Relaxed structures from a DFT study of Ti at the Σ11 (113)[1-10] symmetric tilt grain boundary in fcc Cu

They can include metastable forms and reference structures, such as a clean host or a free molecule. Learned potentials proposed many of the starting structures, and made any amorphous part.

A periodic cell (Cu175Ti), relaxed in r2SCAN with the first 24 atoms held:
176
Lattice="5.0567 -8.3857 0 5.0567 8.3857 0 0 0 24.0057" pbc="T T T"
Cu 5.689 -6.271 0
Cu 1.896 -2.078 0
Cu 4.424 -2.078 0
Cu 6.953 -2.078 0
Cu 3.16 2.115 0
Cu 5.689 2.115 0
Cu 8.217 2.115 0
Cu 4.424 6.308 0
Cu 3.16 -3.997 1.195
Cu 5.689 -3.997 1.195
Cu 1.896 0.196 1.195
Cu 4.425 0.196 1.195
Cu 6.953 0.196 1.195
Cu 9.481 0.196 1.195
Cu 3.16 4.389 1.195
Cu 5.689 4.389 1.195
Cu 3.16 -3.997 22.811
Cu 5.689 -3.997 22.811
Cu 1.896 0.196 22.811
Cu 4.425 0.196 22.811
Cu 6.953 0.196 22.811
Cu 9.481 0.196 22.811
Cu 3.16 4.389 22.811
Cu 5.689 4.389 22.811
Cu 4.426 -5.914 2.2
Cu 3.163 -1.721 2.198
Cu 5.692 -1.721 2.201
Cu 8.219 -1.722 2.199
Cu 1.9 2.472 2.2
Cu 4.427 2.472 2.201
Cu 6.956 2.472 2.201
Cu 5.691 6.664 2.199
Cu 4.43 -3.622 3.324
Cu 6.956 -3.622 3.325
Cu 0.637 0.571 3.321
Cu 3.165 0.57 3.324
Cu 5.694 0.57 3.315
Cu 8.222 0.569 3.325
Cu 4.428 4.763 3.323
Cu 6.959 4.763 3.322
Cu 5.697 -5.533 4.368
Cu 1.904 -1.341 4.364
Cu 4.434 -1.341 4.368
Cu 6.96 -1.341 4.369
Cu 3.167 2.853 4.368
Cu 5.697 2.854 4.366
Cu 8.227 2.853 4.368
Cu 4.432 7.045 4.365
Cu 3.172 -3.239 5.466
Cu 5.699 -3.243 5.471
Cu 1.907 0.952 5.464
Cu 4.441 0.953 5.455
Cu 6.958 0.953 5.456
Cu 9.492 0.952 5.464
Cu 3.169 5.147 5.467
Cu 5.699 5.145 5.463
Cu 4.437 -5.145 6.526
Cu 6.967 -5.144 6.527
Cu 0.646 -0.957 6.515
Cu 3.178 -0.955 6.518
Cu 5.703 -0.956 6.524
Cu 8.228 -0.954 6.521
Cu 4.439 3.24 6.519
Cu 6.965 3.239 6.519
Cu 5.705 -7.042 7.608
Cu 1.915 -2.855 7.615
Cu 4.443 -2.853 7.628
Cu 6.967 -2.852 7.629
Cu 3.188 1.335 7.598
Cu 5.705 1.332 7.617
Cu 8.221 1.336 7.602
Cu 4.439 5.531 7.617
Cu 3.173 -4.761 8.665
Cu 5.707 -4.765 8.68
Cu 1.914 -0.572 8.65
Cu 4.442 -0.57 8.674
Cu 6.973 -0.57 8.675
Cu 9.502 -0.571 8.652
Cu 3.184 3.623 8.664
Cu 5.707 3.609 8.659
Cu 4.43 -6.674 9.76
Cu 3.172 -2.457 9.79
Cu 5.709 -2.468 9.799
Cu 8.248 -2.457 9.789
Cu 1.931 1.709 9.757
Cu 4.45 1.718 9.788
Cu 6.967 1.72 9.79
Cu 5.71 5.88 9.768
Cu 4.433 -4.379 10.802
Cu 6.988 -4.38 10.8
Cu 0.654 -0.266 10.778
Cu 3.167 -0.183 10.81
Cu 5.708 -0.198 10.809
Cu 8.251 -0.182 10.811
Cu 4.454 3.997 10.801
Cu 6.966 3.999 10.803
Ti 5.716 -6.391 12.003
Cu 1.923 -2.131 12.004
Cu 4.447 -2.107 12.004
Cu 6.987 -2.109 12.003
Cu 3.229 2.104 12.002
Cu 5.718 2.067 12.004
Cu 8.205 2.105 12.005
Cu 4.453 6.254 12.003
Cu 4.44 -4.379 13.205
Cu 6.995 -4.381 13.205
Cu 0.662 -0.266 13.228
Cu 3.177 -0.183 13.195
Cu 5.72 -0.198 13.198
Cu 8.262 -0.182 13.196
Cu 4.462 3.998 13.204
Cu 6.975 4 13.205
Cu 4.438 -6.675 14.249
Cu 3.177 -2.457 14.217
Cu 5.716 -2.468 14.208
Cu 8.253 -2.457 14.216
Cu 1.938 1.71 14.248
Cu 4.457 1.719 14.217
Cu 6.974 1.72 14.219
Cu 5.715 5.881 14.238
Cu 3.18 -4.762 15.342
Cu 5.714 -4.765 15.326
Cu 4.449 -0.57 15.332
Cu 6.979 -0.569 15.333
Cu 3.19 3.624 15.342
Cu 5.713 3.61 15.348
Cu 1.92 -0.571 15.355
Cu 9.508 -0.571 15.355
Cu 5.71 -7.041 16.398
Cu 1.919 -2.855 16.39
Cu 4.448 -2.853 16.378
Cu 6.973 -2.852 16.378
Cu 3.193 1.336 16.406
Cu 5.71 1.332 16.389
Cu 8.227 1.336 16.406
Cu 4.444 5.532 16.39
Cu 4.441 -5.145 17.48
Cu 6.972 -5.145 17.48
Cu 0.65 -0.956 17.491
Cu 3.182 -0.955 17.487
Cu 5.707 -0.957 17.483
Cu 8.232 -0.954 17.487
Cu 4.444 3.24 17.487
Cu 6.971 3.238 17.487
Cu 3.176 -3.239 18.54
Cu 5.702 -3.242 18.535
Cu 1.91 0.952 18.542
Cu 9.496 0.952 18.542
Cu 3.173 5.147 18.539
Cu 5.704 5.145 18.543
Cu 4.445 0.954 18.55
Cu 6.961 0.953 18.551
Cu 5.699 -5.532 19.638
Cu 1.907 -1.341 19.642
Cu 4.436 -1.341 19.637
Cu 6.963 -1.341 19.638
Cu 3.169 2.853 19.638
Cu 5.699 2.855 19.64
Cu 8.229 2.852 19.638
Cu 4.434 7.044 19.642
Cu 4.431 -3.622 20.682
Cu 6.959 -3.622 20.681
Cu 0.638 0.571 20.684
Cu 3.166 0.569 20.682
Cu 5.695 0.57 20.691
Cu 8.224 0.569 20.681
Cu 4.429 4.763 20.683
Cu 6.961 4.763 20.683
Cu 4.427 -5.914 21.806
Cu 3.164 -1.721 21.807
Cu 5.691 -1.72 21.804
Cu 8.219 -1.721 21.807
Cu 1.9 2.472 21.806
Cu 4.428 2.472 21.805
Cu 6.956 2.472 21.805
Cu 5.692 6.664 21.807

A periodic cell (Cu175Ti), relaxed in r2SCAN with the first 24 atoms held:
176
Lattice="5.0567 -8.3857 0 5.0567 8.3857 0 0 0 24.0057" pbc="T T T"
Cu 5.689 -6.271 0
Cu 1.896 -2.078 0
Cu 4.424 -2.078 0
Cu 6.953 -2.078 0
Cu 3.16 2.115 0
Cu 5.689 2.115 0
Cu 8.217 2.115 0
Cu 4.424 6.308 0
Cu 3.16 -3.997 1.195
Cu 5.689 -3.997 1.195
Cu 1.896 0.196 1.195
Cu 4.425 0.196 1.195
Cu 6.953 0.196 1.195
Cu 9.481 0.196 1.195
Cu 3.16 4.389 1.195
Cu 5.689 4.389 1.195
Cu 3.16 -3.997 22.811
Cu 5.689 -3.997 22.811
Cu 1.896 0.196 22.811
Cu 4.425 0.196 22.811
Cu 6.953 0.196 22.811
Cu 9.481 0.196 22.811
Cu 3.16 4.389 22.811
Cu 5.689 4.389 22.811
Cu 4.428 -5.912 2.2
Cu 3.162 -1.721 2.198
Cu 5.692 -1.721 2.201
Cu 8.219 -1.721 2.201
Cu 1.899 2.474 2.201
Cu 4.426 2.473 2.199
Cu 6.955 2.476 2.201
Cu 5.691 6.666 2.198
Cu 4.43 -3.618 3.324
Cu 6.957 -3.622 3.328
Cu 0.637 0.573 3.322
Cu 3.164 0.573 3.322
Cu 5.699 0.574 3.314
Cu 8.218 0.574 3.315
Cu 4.428 4.768 3.324
Cu 6.957 4.766 3.322
Cu 5.695 -5.527 4.37
Cu 1.904 -1.337 4.363
Cu 4.434 -1.336 4.366
Cu 6.961 -1.337 4.369
Cu 3.169 2.859 4.371
Cu 5.695 2.858 4.366
Cu 8.224 2.858 4.366
Cu 4.431 7.05 4.368
Cu 4.446 0.954 5.446
Cu 9.481 0.955 5.449
Cu 3.17 -3.233 5.462
Cu 5.701 -3.233 5.472
Cu 1.907 0.966 5.457
Cu 6.963 0.955 5.461
Cu 3.169 5.153 5.473
Cu 5.698 5.153 5.464
Cu 4.431 -5.136 6.519
Cu 6.965 -5.141 6.533
Cu 0.653 -0.943 6.514
Cu 3.168 -0.945 6.513
Cu 5.701 -0.944 6.527
Cu 8.233 -0.944 6.528
Cu 4.443 3.247 6.52
Cu 6.966 3.238 6.514
Cu 5.684 -7.044 7.596
Cu 1.911 -2.871 7.612
Cu 4.425 -2.829 7.615
Cu 6.968 -2.834 7.628
Cu 3.193 1.339 7.593
Cu 5.71 1.345 7.616
Cu 8.225 1.346 7.618
Cu 4.454 5.559 7.615
Cu 3.171 -4.763 8.67
Cu 5.686 -4.73 8.661
Cu 1.914 -0.604 8.664
Cu 4.436 -0.564 8.676
Cu 6.969 -0.563 8.677
Cu 9.503 -0.564 8.678
Cu 5.71 3.62 8.671
Cu 3.195 3.656 8.659
Cu 4.41 -6.675 9.803
Cu 3.179 -2.495 9.802
Cu 5.7 -2.463 9.8
Cu 8.241 -2.464 9.801
Ti 1.918 1.729 9.81
Cu 4.479 1.707 9.8
Cu 6.973 1.714 9.801
Cu 5.707 5.891 9.802
Cu 4.45 -4.411 10.814
Cu 6.968 -4.34 10.837
Cu 0.629 -0.24 10.831
Cu 3.202 -0.243 10.83
Cu 5.717 -0.211 10.822
Cu 8.228 -0.208 10.822
Cu 4.433 3.974 10.812
Cu 6.971 3.977 10.816
Cu 5.703 -6.316 12.048
Cu 4.463 -2.153 12.022
Cu 1.923 -2.139 12.01
Cu 6.98 -2.092 12.028
Cu 3.202 2.063 12.047
Cu 5.723 2.058 12.018
Cu 8.24 2.059 12.02
Cu 4.439 6.231 12.021
Cu 4.445 -4.407 13.215
Cu 6.984 -4.395 13.21
Cu 0.661 -0.21 13.213
Cu 3.187 -0.211 13.213
Cu 5.712 -0.206 13.216
Cu 8.249 -0.207 13.216
Cu 4.461 3.978 13.214
Cu 6.981 3.982 13.206
Cu 4.442 -6.679 14.242
Cu 3.184 -2.483 14.217
Cu 5.715 -2.486 14.221
Cu 8.243 -2.485 14.221
Cu 1.922 1.71 14.226
Cu 4.459 1.707 14.241
Cu 6.979 1.708 14.222
Cu 5.715 5.903 14.217
Cu 3.181 -4.772 15.343
Cu 5.711 -4.773 15.341
Cu 1.919 -0.581 15.346
Cu 4.446 -0.582 15.343
Cu 6.976 -0.581 15.345
Cu 9.505 -0.583 15.343
Cu 3.185 3.614 15.341
Cu 5.715 3.615 15.344
Cu 5.708 -7.056 16.389
Cu 1.916 -2.861 16.388
Cu 4.444 -2.862 16.387
Cu 6.972 -2.861 16.389
Cu 3.181 1.331 16.387
Cu 5.713 1.332 16.397
Cu 8.232 1.331 16.397
Cu 4.444 5.524 16.388
Cu 4.441 -5.154 17.486
Cu 6.969 -5.153 17.484
Cu 0.647 -0.961 17.489
Cu 3.177 -0.961 17.488
Cu 5.703 -0.961 17.486
Cu 8.234 -0.961 17.486
Cu 4.441 3.233 17.486
Cu 6.97 3.234 17.488
Cu 3.173 -3.244 18.542
Cu 5.701 -3.245 18.54
Cu 1.909 0.949 18.541
Cu 4.437 0.948 18.541
Cu 9.494 0.947 18.54
Cu 3.173 5.141 18.54
Cu 5.701 5.141 18.542
Cu 6.965 0.946 18.55
Cu 5.698 -5.536 19.639
Cu 1.906 -1.343 19.64
Cu 4.434 -1.345 19.641
Cu 6.961 -1.343 19.638
Cu 3.169 2.85 19.64
Cu 5.698 2.849 19.639
Cu 8.227 2.849 19.639
Cu 4.432 7.04 19.641
Cu 4.43 -3.625 20.683
Cu 6.958 -3.625 20.683
Cu 0.637 0.568 20.682
Cu 3.166 0.568 20.683
Cu 5.692 0.568 20.686
Cu 8.224 0.567 20.685
Cu 4.43 4.76 20.683
Cu 6.958 4.761 20.683
Cu 4.426 -5.914 21.806
Cu 3.163 -1.722 21.806
Cu 5.692 -1.723 21.807
Cu 8.218 -1.723 21.806
Cu 1.898 2.47 21.805
Cu 4.427 2.472 21.806
Cu 6.955 2.471 21.806
Cu 5.691 6.664 21.806

A periodic cell (Cu175Ti), relaxed in r2SCAN with the first 24 atoms held:
176
Lattice="5.0567 -8.3857 0 5.0567 8.3857 0 0 0 24.0057" pbc="T T T"
Cu 5.689 -6.271 0
Cu 1.896 -2.078 0
Cu 4.424 -2.078 0
Cu 6.953 -2.078 0
Cu 3.16 2.115 0
Cu 5.689 2.115 0
Cu 8.217 2.115 0
Cu 4.424 6.308 0
Cu 3.16 -3.997 1.195
Cu 5.689 -3.997 1.195
Cu 1.896 0.196 1.195
Cu 4.425 0.196 1.195
Cu 6.953 0.196 1.195
Cu 9.481 0.196 1.195
Cu 3.16 4.389 1.195
Cu 5.689 4.389 1.195
Cu 3.16 -3.997 22.811
Cu 5.689 -3.997 22.811
Cu 1.896 0.196 22.811
Cu 4.425 0.196 22.811
Cu 6.953 0.196 22.811
Cu 9.481 0.196 22.811
Cu 3.16 4.389 22.811
Cu 5.689 4.389 22.811
Cu 4.429 -5.914 2.202
Cu 3.164 -1.72 2.2
Cu 5.692 -1.719 2.202
Cu 8.219 -1.719 2.201
Cu 1.899 2.474 2.199
Cu 4.426 2.472 2.201
Cu 6.955 2.472 2.192
Cu 5.691 6.666 2.2
Cu 4.431 -3.619 3.322
Cu 6.958 -3.619 3.323
Cu 0.638 0.573 3.321
Cu 3.165 0.572 3.321
Cu 5.695 0.572 3.324
Cu 8.221 0.572 3.324
Cu 4.428 4.766 3.323
Cu 6.958 4.768 3.324
Cu 5.698 -5.529 4.368
Cu 1.904 -1.337 4.367
Cu 4.434 -1.335 4.368
Cu 6.961 -1.339 4.372
Cu 3.168 2.856 4.369
Cu 5.701 2.856 4.356
Cu 8.223 2.856 4.356
Cu 4.432 7.051 4.368
Cu 3.173 -3.234 5.463
Cu 5.699 -3.233 5.469
Cu 1.907 0.957 5.462
Cu 4.438 0.958 5.463
Cu 6.965 0.955 5.465
Cu 9.492 0.958 5.464
Cu 3.171 5.153 5.469
Cu 5.698 5.152 5.464
Cu 4.431 -5.144 6.508
Cu 6.967 -5.132 6.519
Cu 0.645 -0.947 6.521
Cu 3.177 -0.947 6.519
Cu 5.706 -0.947 6.528
Cu 8.23 -0.948 6.529
Cu 4.447 3.24 6.505
Cu 6.968 3.238 6.508
Cu 5.712 -7.035 7.611
Cu 1.913 -2.855 7.607
Cu 4.438 -2.845 7.617
Cu 6.97 -2.847 7.636
Cu 3.173 1.349 7.609
Cu 5.705 1.346 7.623
Cu 8.237 1.346 7.625
Cu 4.444 5.539 7.618
Cu 5.717 3.624 8.649
Cu 3.169 -4.76 8.653
Cu 5.695 -4.759 8.66
Cu 1.916 -0.584 8.658
Cu 6.972 -0.556 8.677
Cu 4.433 -0.548 8.663
Cu 9.513 -0.546 8.662
Cu 3.189 3.623 8.658
Cu 4.457 -6.662 9.801
Cu 3.171 -2.469 9.786
Cu 5.69 -2.443 9.789
Cu 8.258 -2.443 9.788
Cu 1.919 1.693 9.78
Cu 4.436 1.722 9.798
Cu 6.974 1.725 9.795
Cu 5.719 5.916 9.785
Cu 4.393 -4.396 10.79
Cu 0.657 -0.214 10.81
Cu 3.18 -0.215 10.81
Cu 5.705 -0.185 10.812
Cu 8.245 -0.185 10.811
Cu 4.499 3.986 10.785
Cu 6.974 3.991 10.8
Ti 6.976 -4.375 10.89
Cu 5.706 -6.362 12.027
Cu 1.926 -2.138 12.004
Cu 4.463 -2.134 12.001
Cu 6.979 -2.056 12.04
Cu 3.201 2.024 12.025
Cu 5.724 2.072 12.008
Cu 8.242 2.073 12.009
Cu 4.443 6.251 11.999
Cu 4.486 -4.407 13.187
Cu 0.66 -0.236 13.209
Cu 3.192 -0.235 13.208
Cu 5.706 -0.182 13.209
Cu 8.261 -0.182 13.208
Cu 4.424 3.979 13.181
Cu 6.984 3.985 13.191
Cu 6.984 -4.407 13.317
Cu 4.457 -6.673 14.225
Cu 3.189 -2.499 14.21
Cu 5.712 -2.473 14.218
Cu 8.25 -2.473 14.217
Cu 1.925 1.688 14.232
Cu 4.447 1.713 14.224
Cu 6.981 1.718 14.213
Cu 5.715 5.886 14.209
Cu 3.186 -4.773 15.329
Cu 1.921 -0.592 15.341
Cu 4.446 -0.581 15.338
Cu 6.978 -0.576 15.333
Cu 9.51 -0.581 15.338
Cu 5.714 3.613 15.327
Cu 5.699 -4.78 15.375
Cu 3.201 3.606 15.375
Cu 5.709 -7.062 16.393
Cu 1.917 -2.865 16.384
Cu 4.442 -2.86 16.381
Cu 6.974 -2.864 16.385
Cu 3.182 1.323 16.394
Cu 5.711 1.334 16.384
Cu 8.237 1.333 16.383
Cu 4.45 5.527 16.381
Cu 4.433 -5.154 17.493
Cu 6.971 -5.161 17.491
Cu 0.65 -0.964 17.487
Cu 3.178 -0.964 17.487
Cu 5.706 -0.961 17.479
Cu 8.235 -0.961 17.479
Cu 4.452 3.233 17.494
Cu 6.97 3.235 17.481
Cu 3.174 -3.244 18.539
Cu 5.701 -3.246 18.539
Cu 1.91 0.942 18.546
Cu 4.44 0.947 18.541
Cu 6.966 0.948 18.536
Cu 9.493 0.946 18.54
Cu 3.175 5.14 18.539
Cu 5.702 5.142 18.539
Cu 5.698 -5.539 19.639
Cu 1.907 -1.347 19.642
Cu 4.436 -1.345 19.638
Cu 6.963 -1.343 19.635
Cu 3.171 2.848 19.639
Cu 5.703 2.848 19.642
Cu 8.224 2.847 19.641
Cu 4.434 7.041 19.638
Cu 4.43 -3.626 20.683
Cu 6.959 -3.624 20.681
Cu 0.636 0.566 20.684
Cu 3.167 0.566 20.684
Cu 5.696 0.568 20.683
Cu 8.222 0.568 20.683
Cu 4.432 4.76 20.683
Cu 6.959 4.759 20.68
Cu 4.427 -5.915 21.805
Cu 3.163 -1.722 21.806
Cu 5.692 -1.722 21.804
Cu 8.22 -1.722 21.804
Cu 1.899 2.47 21.804
Cu 4.427 2.471 21.806
Cu 6.956 2.47 21.81
Cu 5.691 6.663 21.806

A periodic cell (Cu175Ti), relaxed in r2SCAN with the first 24 atoms held:
176
Lattice="5.0567 -8.3857 0 5.0567 8.3857 0 0 0 24.0057" pbc="T T T"
Cu 5.689 -6.271 0
Cu 1.896 -2.078 0
Cu 4.424 -2.078 0
Cu 6.953 -2.078 0
Cu 3.16 2.115 0
Cu 5.689 2.115 0
Cu 8.217 2.115 0
Cu 4.424 6.308 0
Cu 3.16 -3.997 1.195
Cu 5.689 -3.997 1.195
Cu 1.896 0.196 1.195
Cu 4.425 0.196 1.195
Cu 6.953 0.196 1.195
Cu 9.481 0.196 1.195
Cu 3.16 4.389 1.195
Cu 5.689 4.389 1.195
Cu 3.16 -3.997 22.811
Cu 5.689 -3.997 22.811
Cu 1.896 0.196 22.811
Cu 4.425 0.196 22.811
Cu 6.953 0.196 22.811
Cu 9.481 0.196 22.811
Cu 3.16 4.389 22.811
Cu 5.689 4.389 22.811
Cu 4.424 -5.914 2.192
Cu 3.162 -1.721 2.2
Cu 5.692 -1.718 2.201
Cu 8.219 -1.722 2.205
Cu 1.9 2.472 2.2
Cu 4.427 2.473 2.2
Cu 6.96 2.473 2.191
Cu 5.69 6.668 2.201
Cu 4.43 -3.619 3.322
Cu 6.957 -3.617 3.326
Cu 0.636 0.573 3.324
Cu 3.165 0.571 3.32
Cu 5.696 0.572 3.322
Cu 8.223 0.571 3.324
Cu 4.43 4.769 3.326
Cu 6.956 4.767 3.322
Cu 5.708 2.852 4.348
Cu 5.686 -5.532 4.351
Cu 1.903 -1.336 4.368
Cu 4.433 -1.335 4.365
Cu 6.963 -1.335 4.376
Cu 3.169 2.863 4.361
Cu 8.225 2.852 4.363
Cu 4.431 7.05 4.377
Cu 3.171 -3.244 5.456
Cu 5.694 -3.231 5.463
Cu 1.914 0.962 5.458
Cu 4.431 0.96 5.457
Cu 6.963 0.962 5.471
Cu 9.494 0.962 5.472
Cu 3.17 5.148 5.479
Cu 5.704 5.152 5.465
Cu 4.431 -5.141 6.521
Cu 6.945 -5.148 6.502
Cu 3.173 -0.973 6.516
Cu 0.658 -0.928 6.52
Cu 5.69 -0.929 6.52
Cu 8.23 -0.936 6.531
Cu 4.457 3.234 6.5
Cu 6.971 3.244 6.52
Cu 5.71 -7.039 7.636
Cu 1.917 -2.853 7.621
Cu 4.433 -2.85 7.621
Cu 6.95 -2.82 7.613
Cu 3.177 1.298 7.611
Cu 5.698 1.346 7.633
Cu 8.231 1.346 7.631
Cu 4.458 5.565 7.612
Cu 3.178 -4.768 8.675
Cu 5.673 -4.765 8.681
Cu 1.91 -0.587 8.681
Cu 4.445 -0.587 8.681
Cu 6.97 -0.563 8.682
Cu 9.498 -0.563 8.682
Ti 3.179 3.617 8.7
Cu 5.741 3.617 8.678
Cu 4.44 -6.675 9.813
Cu 3.182 -2.488 9.801
Cu 5.713 -2.49 9.801
Cu 8.236 -2.448 9.833
Cu 1.897 1.679 9.828
Cu 4.466 1.679 9.827
Cu 6.979 1.709 9.813
Cu 5.706 5.896 9.799
Cu 4.43 -4.406 10.822
Cu 0.635 -0.235 10.826
Cu 3.181 -0.223 10.816
Cu 5.726 -0.234 10.825
Cu 8.238 -0.181 10.835
Cu 6.991 3.979 10.82
Cu 6.931 -4.391 10.859
Cu 4.491 3.992 10.857
Cu 5.713 -6.328 12.022
Cu 1.921 -2.132 12.009
Cu 4.451 -2.131 12.01
Cu 6.987 -2.13 12.03
Cu 3.189 2.074 12.009
Cu 5.721 2.056 12.023
Cu 8.245 2.075 12.03
Cu 4.443 6.254 12.029
Cu 4.461 -4.396 13.212
Cu 6.988 -4.403 13.24
Cu 0.661 -0.209 13.209
Cu 3.187 -0.206 13.205
Cu 5.713 -0.209 13.209
Cu 8.244 -0.208 13.219
Cu 4.447 3.982 13.238
Cu 6.974 3.989 13.21
Cu 4.451 -6.675 14.22
Cu 3.185 -2.481 14.216
Cu 5.715 -2.481 14.218
Cu 8.242 -2.479 14.235
Cu 1.922 1.706 14.221
Cu 4.449 1.706 14.221
Cu 6.976 1.711 14.221
Cu 5.713 5.905 14.217
Cu 3.182 -4.769 15.339
Cu 1.919 -0.58 15.341
Cu 4.446 -0.581 15.34
Cu 6.971 -0.577 15.344
Cu 9.506 -0.577 15.345
Cu 5.708 -4.775 15.35
Cu 3.184 3.61 15.355
Cu 5.715 3.612 15.351
Cu 5.707 -7.054 16.39
Cu 1.914 -2.86 16.384
Cu 4.444 -2.861 16.384
Cu 6.969 -2.861 16.392
Cu 3.179 1.33 16.388
Cu 5.707 1.331 16.391
Cu 8.235 1.335 16.385
Cu 4.447 5.525 16.392
Cu 4.438 -5.153 17.488
Cu 6.969 -5.154 17.489
Cu 0.648 -0.96 17.488
Cu 3.176 -0.959 17.484
Cu 5.703 -0.96 17.487
Cu 8.232 -0.959 17.484
Cu 4.441 3.233 17.49
Cu 6.971 3.233 17.489
Cu 3.172 -3.242 18.536
Cu 5.699 -3.245 18.542
Cu 1.909 0.948 18.541
Cu 4.435 0.949 18.542
Cu 6.965 0.948 18.541
Cu 9.492 0.948 18.541
Cu 3.172 5.143 18.542
Cu 5.702 5.141 18.544
Cu 5.697 -5.537 19.638
Cu 1.906 -1.343 19.64
Cu 4.433 -1.343 19.639
Cu 6.961 -1.344 19.639
Cu 3.169 2.849 19.641
Cu 5.698 2.85 19.639
Cu 8.226 2.849 19.643
Cu 4.433 7.042 19.639
Cu 4.428 -3.624 20.683
Cu 6.958 -3.625 20.683
Cu 0.637 0.568 20.683
Cu 3.165 0.568 20.684
Cu 5.693 0.568 20.683
Cu 8.222 0.568 20.684
Cu 4.43 4.761 20.683
Cu 6.96 4.762 20.683
Cu 4.429 -5.914 21.805
Cu 3.163 -1.721 21.807
Cu 5.691 -1.722 21.805
Cu 8.219 -1.722 21.806
Cu 1.898 2.471 21.806
Cu 4.427 2.472 21.807
Cu 6.953 2.471 21.806
Cu 5.691 6.664 21.806
